Relaxed surfaces of GeGaTi2Al4 (C2/m)

Miller indices refer to the conventional cell with roughly a = 9.5 Å, b = 3.8 Å, c = 7.5 Å, beta = 113.4°. A slab's termination, or an adsorbate's site, needn't be the most stable one. Unless it was free, the lattice is the bulk crystal's, which may come from another functional.

A (112) slab (20 Al, 5 Ga, 5 Ge and 10 Ti atoms), relaxed in PBEsol:
40
Lattice="5.0985 0 0 0.0111 10.6478 0 0 0 23.8252" pbc="T T F"
Ge 3.566 2.669 7.06
Ga 3.778 7.989 7.204
Al 1.128 4.003 7.326
Al 1.166 6.615 7.33
Ti 3.673 0.076 7.436
Al 1.168 1.307 7.361
Al 1.224 9.351 7.351
Ti 3.63 5.245 7.482
Ga 2.257 0 9.631
Al 4.853 1.332 9.632
Ti 2.329 2.691 9.611
Al 4.86 3.972 9.629
Ge 2.252 5.313 9.626
Al 4.811 6.648 9.6
Al 4.82 9.316 9.593
Ti 2.272 7.945 9.669
Al 3.452 1.317 11.898
Ga 0.93 2.654 11.913
Al 3.506 3.991 11.928
Ti 0.964 5.355 11.884
Al 3.509 6.64 11.935
Ge 0.935 7.978 11.913
Al 3.46 9.316 11.89
Ti 0.906 10.602 11.942
Al 2.098 1.337 14.197
Ti 4.629 2.617 14.214
Al 2.105 3.976 14.193
Ga 4.702 5.309 14.195
Al 2.15 6.64 14.233
Ti 4.698 8.011 14.157
Al 2.159 9.308 14.225
Ge 4.717 10.643 14.199
Ti 3.328 0.063 16.344
Ti 3.285 5.232 16.389
Al 0.731 1.305 16.499
Al 0.692 4.001 16.464
Al 0.646 6.605 16.475
Al 0.705 9.341 16.495
Ga 3.191 7.967 16.622
Ge 3.393 2.639 16.765

A (31-2) slab (20 Al, 5 Ga, 5 Ge and 10 Ti atoms), relaxed in PBEsol:
40
Lattice="7.3686 0 0 0.3207 7.3656 0 0 0 23.8588" pbc="T T F"
Ge 7.265 0.1 7.083
Ga 3.875 3.66 7.209
Al 4.598 0.928 7.315
Ti 1.831 1.836 7.44
Al 6.583 2.797 7.355
Al 1.143 4.551 7.388
Al 3.076 6.446 7.36
Ti 5.772 5.626 7.5
Al 1.708 0.126 9.6
Ti 6.372 0.992 9.615
Al 3.642 1.972 9.618
Al 7.532 5.624 9.632
Ge 4.753 6.586 9.632
Ga 0.923 2.891 9.653
Al 5.6 3.782 9.654
Ti 2.885 4.742 9.704
Ti 3.514 0.139 11.89
Al 0.799 1.114 11.913
Ga 5.452 2.012 11.929
Al 2.737 2.911 11.945
Al 4.671 4.761 11.95
Ge 1.928 5.695 11.929
Al 6.554 6.629 11.909
Ti 7.39 3.886 11.969
Al 5.304 0.243 14.204
Ga 2.612 1.134 14.206
Al 7.262 2.053 14.241
Ti 4.532 3.033 14.244
Ge 6.471 4.805 14.226
Al 3.693 5.766 14.226
Ti 0.971 6.649 14.155
Al 1.828 3.899 14.258
Ti 1.704 2.189 16.419
Ti 5.452 5.764 16.358
Al 4.321 1.228 16.504
Al 6.306 3.096 16.544
Al 0.78 4.945 16.499
Al 2.713 6.84 16.471
Ga 7.029 0.365 16.65
Ge 3.639 3.925 16.776

A (100) slab (12 Al, 3 Ga, 3 Ge and 6 Ti atoms), relaxed in PBEsol with the first 8 atoms held:
24
Lattice="3.7617 0 0 0 7.5349 0 0 0 25.6146" pbc="T T F"
Al 0 1.879 11.699
Al 1.881 3.763 11.698
Al 0 5.65 11.759
Al 1.881 7.534 11.757
Ti 1.881 1.931 13.887
Ge 0 3.764 13.902
Ti 1.881 5.597 13.917
Ga 0 7.531 13.902
Al 0 5.65 7.325
Al 1.881 0.01 7.426
Al 1.881 3.749 7.419
Al 0 1.877 7.514
Ti 0 3.818 9.535
Ge 1.881 5.652 9.504
Ga 1.881 1.875 9.584
Ti 0 7.478 9.557
Al 1.881 0.008 16.078
Al 0 1.877 16.065
Al 1.881 3.743 16.146
Al 0 5.647 16.134
Ti 0 0.106 18.192
Ti 0 3.646 18.218
Ga 1.881 5.65 18.355
Ge 1.881 1.873 18.536

A (001) slab (16 Al, 4 Ga, 4 Ge and 8 Ti atoms), relaxed in PBEsol:
32
Lattice="5.0985 0 0 -2.3231 6.9928 0 0 0 28.5255" pbc="T T F"
Ga 3.499 0.64 7.509
Al 2.462 2.991 8.132
Al -1.143 6.598 8.159
Ti 0.05 1.96 9.199
Ti 1.5 5.516 9.169
Al -1.061 4.461 9.751
Al 2.6 0.997 9.985
Ge 1.44 3.479 10.766
Ge -2.252 6.96 10.814
Al 3.94 2.525 11.671
Al 0.207 5.948 11.673
Ti 1.37 1.488 12.501
Ti 2.755 4.967 12.486
Al 3.916 0.476 13.395
Al 0.212 3.957 13.422
Ga 2.783 2.944 14.264
Ga -0.932 6.439 14.262
Al 0.258 1.915 15.13
Al 1.639 5.427 15.103
Ti 2.804 0.903 16.025
Ti -0.903 4.417 16.04
Al 1.644 3.435 16.853
Al -2.089 6.859 16.855
Ge 4.103 2.424 17.711
Ge 0.411 5.904 17.76
Al 1.574 1.394 18.541
Al 2.912 4.922 18.774
Ti 4.124 0.431 19.326
Ti 0.351 3.868 19.356
Al 2.994 2.785 20.367
Al -0.61 6.392 20.393
Ga 0.675 1.75 21.017
